Relaxed structures: Fm-3m NaCl(100) on Cmc21 Rb2S3(010)

4 cells of NaCl(100) on 1 of Rb2S3(010), with [01-1] along [100]; the film is strained by −2.7% and −4.9% in the plane and +1.6% along its normal. The learned potential PET-MAD placed the film on the substrate, for up to three pairs of terminations. DFT then relaxed up to 6 Å on each side of the interface, with the rest of the substrate held and the rest of the film rigid, and the same atoms of each slab alone.

The interface (28 Cl, 28 Na, 16 Rb and 24 S atoms), relaxed in r2SCAN+rVV10:
96
Lattice="7.4633 0 0 0 7.6384 0 0 0 51.84" pbc="T T F"
Rb 7.455 7.507 6.505
Rb 3.727 2.301 6.687
S 2.06 5.098 7.227
S 5.407 5.086 7.235
S 3.736 6.262 7.66
S 7.461 2.425 8.609
S 1.684 1.263 9.056
S 5.772 1.266 9.054
Rb 0.003 5.9 9.714
Rb 3.728 3.905 10.022
Rb 3.732 0.02 11.516
Rb 0 2.132 11.859
S 1.67 5.072 12.455
S 5.793 5.072 12.455
S 0 6.236 12.908
S 3.732 2.417 13.825
S 2.062 1.253 14.278
S 5.402 1.253 14.278
Rb 3.732 5.951 14.874
Rb 0 3.839 15.217
Rb 0 0.02 16.7
Rb 3.732 2.132 17.043
S 2.062 5.072 17.639
S 5.402 5.072 17.639
S 3.732 6.236 18.093
S 0 2.417 19.009
S 1.67 1.253 19.462
S 5.793 1.253 19.462
Rb 0 5.951 20.058
Rb 3.732 3.839 20.401
Rb 3.729 0.113 21.97
Rb 7.46 2.074 22.259
S 1.681 5.118 22.779
S 5.778 5.118 22.779
S 7.462 6.286 23.224
S 3.72 2.414 24.344
S 2.044 1.254 24.81
S 5.401 1.262 24.812
Rb 3.731 5.941 25.257
Rb 7.461 3.896 25.361
Na 1.849 1.131 27.704
Na 5.531 1.138 27.706
Cl 7.419 6.684 27.719
Cl 3.687 3.147 28.151
Cl 7.422 2.99 28.4
Cl 3.691 6.867 28.359
Na 1.803 4.964 28.607
Na 5.576 4.96 28.607
Cl 1.817 1.12 31.135
Cl 5.555 1.121 31.134
Na 3.685 2.998 31.085
Na 7.418 2.993 31.217
Cl 1.811 4.957 31.238
Cl 5.561 4.956 31.238
Na 3.686 6.899 31.203
Na 7.417 6.903 31.232
Na 1.82 1.13 34.018
Na 5.551 1.13 34.018
Cl 3.686 3.039 34.018
Cl 7.417 3.039 34.018
Na 1.82 4.949 34.018
Na 5.551 4.949 34.018
Cl 3.686 6.859 34.018
Cl 7.417 6.859 34.018
Cl 1.82 1.13 36.84
Cl 5.551 1.13 36.84
Na 3.686 3.039 36.84
Na 7.417 3.039 36.84
Cl 1.82 4.949 36.84
Cl 5.551 4.949 36.84
Na 3.686 6.859 36.84
Na 7.417 6.859 36.84
Na 1.82 1.13 39.661
Na 5.551 1.13 39.661
Cl 3.686 3.039 39.661
Cl 7.417 3.039 39.661
Na 1.82 4.949 39.661
Na 5.551 4.949 39.661
Cl 3.686 6.859 39.661
Cl 7.417 6.859 39.661
Cl 1.826 1.13 42.467
Cl 5.557 1.13 42.467
Na 3.692 3.04 42.504
Na 7.423 3.04 42.504
Cl 1.826 4.949 42.467
Cl 5.557 4.949 42.467
Na 3.692 6.86 42.504
Na 7.423 6.86 42.504
Na 1.824 1.129 45.233
Na 5.556 1.129 45.233
Na 1.824 4.948 45.233
Na 5.556 4.948 45.233
Cl 3.69 3.038 45.358
Cl 7.422 3.038 45.358
Cl 3.69 6.857 45.358
Cl 7.422 6.857 45.358

The strained slab of Fm-3m NaCl(100) alone (28 Cl and 28 Na atoms), relaxed in r2SCAN+rVV10:
56
Lattice="7.4633 0 0 0 7.6384 0 0 0 30.24" pbc="T T F"
Cl 3.683 3.044 6.6
Cl 7.414 3.045 6.61
Cl 3.682 6.864 6.608
Cl 7.415 6.862 6.609
Na 1.815 1.135 6.73
Na 5.549 1.135 6.731
Na 1.818 4.954 6.733
Na 5.547 4.955 6.729
Na 3.68 3.048 9.441
Na 7.411 3.048 9.449
Na 3.68 6.866 9.448
Cl 1.815 1.138 9.492
Cl 5.545 1.138 9.493
Cl 1.815 4.956 9.495
Cl 5.546 4.956 9.493
Na 7.412 6.867 9.458
Na 1.813 1.14 12.3
Na 5.545 1.14 12.3
Cl 3.679 3.049 12.3
Cl 7.411 3.049 12.3
Na 1.813 4.959 12.3
Na 5.545 4.959 12.3
Cl 3.679 6.868 12.3
Cl 7.411 6.868 12.3
Cl 1.813 1.14 15.121
Cl 5.545 1.14 15.121
Na 3.679 3.049 15.121
Na 7.411 3.049 15.121
Cl 1.813 4.959 15.121
Cl 5.545 4.959 15.121
Na 3.679 6.868 15.121
Na 7.411 6.868 15.121
Na 1.813 1.14 17.942
Na 5.545 1.14 17.942
Cl 3.679 3.049 17.942
Cl 7.411 3.049 17.942
Na 1.813 4.959 17.942
Na 5.545 4.959 17.942
Cl 3.679 6.868 17.942
Cl 7.411 6.868 17.942
Cl 1.819 1.14 20.748
Cl 5.551 1.14 20.748
Cl 1.819 4.959 20.748
Cl 5.551 4.959 20.748
Na 3.685 3.05 20.785
Na 7.417 3.05 20.785
Na 3.685 6.869 20.785
Na 7.417 6.869 20.785
Na 1.817 1.138 23.515
Na 5.549 1.138 23.515
Na 1.817 4.958 23.515
Na 5.549 4.958 23.515
Cl 3.684 3.048 23.64
Cl 7.416 3.048 23.64
Cl 3.684 6.867 23.64
Cl 7.416 6.867 23.64

The interface (28 Cl, 28 Na, 16 Rb and 24 S atoms), relaxed in r2SCAN+rVV10:
96
Lattice="7.4633 0 0 0 7.6384 0 0 0 53.76" pbc="T T F"
S 0.025 2.204 7.13
S 1.715 1.127 7.691
S 5.763 1.18 7.666
Rb 7.451 5.984 7.973
Rb 3.713 3.546 8.617
Rb 3.741 7.635 10.078
Rb 0.004 2.088 10.335
S 5.776 5.039 10.809
S 1.682 5.051 10.81
S 7.455 6.196 11.265
S 3.732 2.417 12.281
S 2.062 1.253 12.735
S 5.402 1.253 12.735
Rb 3.732 5.951 13.331
Rb 0 3.839 13.674
Rb 0 0.02 15.157
Rb 3.732 2.132 15.5
S 2.062 5.072 16.096
S 5.402 5.072 16.096
S 3.732 6.236 16.549
S 0 2.417 17.465
S 1.67 1.253 17.919
S 5.793 1.253 17.919
Rb 0 5.951 18.515
Rb 3.732 3.839 18.858
Rb 3.732 0.02 20.341
Rb 0 2.132 20.684
S 1.67 5.072 21.28
S 5.793 5.072 21.28
S 0 6.255 21.713
S 3.735 2.39 22.793
S 2.038 1.257 23.266
S 5.431 1.257 23.267
Rb 3.733 5.935 23.599
Rb 0.003 3.932 24.009
Rb 0.009 0.1 26.027
Rb 3.738 2.29 26.095
S 2.049 5.177 26.42
S 5.427 5.183 26.418
S 3.736 6.372 26.608
Cl 0.02 2.279 28.662
Na 1.875 4.431 29.218
Na 5.627 4.431 29.212
Cl 3.751 2.436 29.428
Cl 0.019 6.318 29.623
Na 1.903 0.525 29.773
Na 5.601 0.527 29.775
Cl 3.753 6.251 29.941
Na 3.752 2.49 32.412
Cl 1.861 4.334 32.437
Cl 5.642 4.333 32.439
Na 0.02 6.252 32.429
Cl 1.87 0.579 32.501
Cl 5.633 0.579 32.502
Na 0.02 2.477 32.632
Na 3.752 6.241 32.575
Na 1.886 0.547 35.328
Na 5.618 0.547 35.328
Cl 0.02 2.456 35.328
Cl 3.752 2.456 35.328
Na 1.886 4.366 35.328
Na 5.618 4.366 35.328
Cl 0.02 6.275 35.328
Cl 3.752 6.275 35.328
Cl 1.886 0.547 38.149
Cl 5.618 0.547 38.149
Na 0.02 2.456 38.149
Na 3.752 2.456 38.149
Cl 1.886 4.366 38.149
Cl 5.618 4.366 38.149
Na 0.02 6.275 38.149
Na 3.752 6.275 38.149
Na 1.886 0.547 40.97
Na 5.618 0.547 40.97
Cl 0.02 2.456 40.97
Cl 3.752 2.456 40.97
Na 1.886 4.366 40.97
Na 5.618 4.366 40.97
Cl 0.02 6.275 40.97
Cl 3.752 6.275 40.97
Cl 1.892 0.547 43.776
Cl 5.623 0.547 43.776
Na 0.026 2.457 43.813
Na 3.758 2.457 43.813
Cl 1.892 4.366 43.776
Cl 5.623 4.366 43.776
Na 0.026 6.276 43.813
Na 3.758 6.276 43.813
Na 1.89 0.545 46.543
Na 5.622 0.545 46.543
Na 1.89 4.365 46.543
Na 5.622 4.365 46.543
Cl 0.025 2.455 46.667
Cl 3.756 2.455 46.667
Cl 0.025 6.274 46.667
Cl 3.756 6.274 46.667
